Relaxed crystal structures

BiTeCl (Pnma), relaxed in r2SCAN+rVV10:
{"group": "Pnma", "cell": {"a": 14.495, "b": 4.272, "c": 6.331}, "sites": [["Bi", "4c", 0.1475, 0.25, 0.0722], ["Te", "4c", 0.2042, 0.25, 0.527], ["Cl", "4c", 0.0303, 0.75, 0.2266]]}

BiTeI (Pnma), relaxed in r2SCAN+rVV10:
{"group": "Pnma", "cell": {"a": 15.648, "b": 4.459, "c": 6.498}, "sites": [["Bi", "4c", 0.1552, 0.25, 0.0714], ["Te", "4c", 0.2119, 0.25, 0.5108], ["I", "4c", 0.0284, 0.75, 0.2558]]}

BiSeCl (Pnma), relaxed in r2SCAN+rVV10:
{"group": "Pnma", "cell": {"a": 14.123, "b": 4.16, "c": 5.808}, "sites": [["Bi", "4c", 0.1511, 0.25, 0.0707], ["Se", "4c", 0.2109, 0.25, 0.5318], ["Cl", "4c", 0.0314, 0.75, 0.2455]]}

BiSCl (Pnma), relaxed in r2SCAN+rVV10:
{"group": "Pnma", "cell": {"a": 13.928, "b": 4.123, "c": 5.505}, "sites": [["Bi", "4c", 0.1539, 0.25, 0.0628], ["S", "4c", 0.2164, 0.25, 0.5255], ["Cl", "4c", 0.034, 0.75, 0.2532]]}

BiSI (Pnma), relaxed in r2SCAN+rVV10:
{"group": "Pnma", "cell": {"a": 16.657, "b": 4.389, "c": 5.215}, "sites": [["Bi", "4c", 0.1641, 0.25, -0.0385], ["S", "4c", 0.2359, 0.25, 0.4124], ["I", "4c", 0.0619, 0.75, 0.2667]]}

BiSBr (Pnma), relaxed in r2SCAN+rVV10:
{"group": "Pnma", "cell": {"a": 15.086, "b": 4.196, "c": 5.526}, "sites": [["Bi", "4c", 0.0912, 0.25, 0.3114], ["S", "4c", 0.0267, 0.25, 0.7539], ["Br", "4c", 0.2075, 0.75, 0.5125]]}

BiTeCl (Pnma), relaxed in r2SCAN+rVV10:
{"group": "Pnma", "cell": {"a": 16.268, "b": 4.331, "c": 5.163}, "sites": [["Bi", "4c", 0.1257, 0.25, 0.0796], ["Te", "4c", 0.1831, 0.75, 0.7228], ["Cl", "4c", 0.0069, 0.75, 0.2524]]}
